Relaxed crystal structures

La2FePd6 (Fm-3m), relaxed in r2SCAN:
{"group": "Fm-3m", "cell": {"a": 8.815}, "sites": [["Fe", "4a", 0, 0, 0], ["La", "8c", 0.25, 0.25, 0.25], ["Pd", "24e", 0.2775, 0, 0]]}

ScFePd2 (I4/mmm), relaxed in r2SCAN:
{"group": "I4/mmm", "cell": {"a": 4.693, "c": 5.73}, "sites": [["Sc", "2a", 0, 0, 0], ["Fe", "2b", 0, 0, 0.5], ["Pd", "4d", 0, 0.5, 0.25]]}

Lu6Fe4Pd5 (Cmmm), relaxed in r2SCAN:
{"group": "Cmmm", "cell": {"a": 3.417, "b": 48.144, "c": 3.41}, "sites": [["Pd", "2a", 0, 0, 0], ["Pd", "4i", 0, 0.0707, 0], ["Pd", "4i", 0, 0.1409, 0], ["Lu", "4j", 0, 0.4645, 0.5], ["Lu", "4j", 0, 0.3935, 0.5], ["Lu", "4j", 0, 0.3228, 0.5], ["Fe", "4j", 0, 0.2274, 0.5], ["Fe", "4i", 0, 0.2689, 0]]}
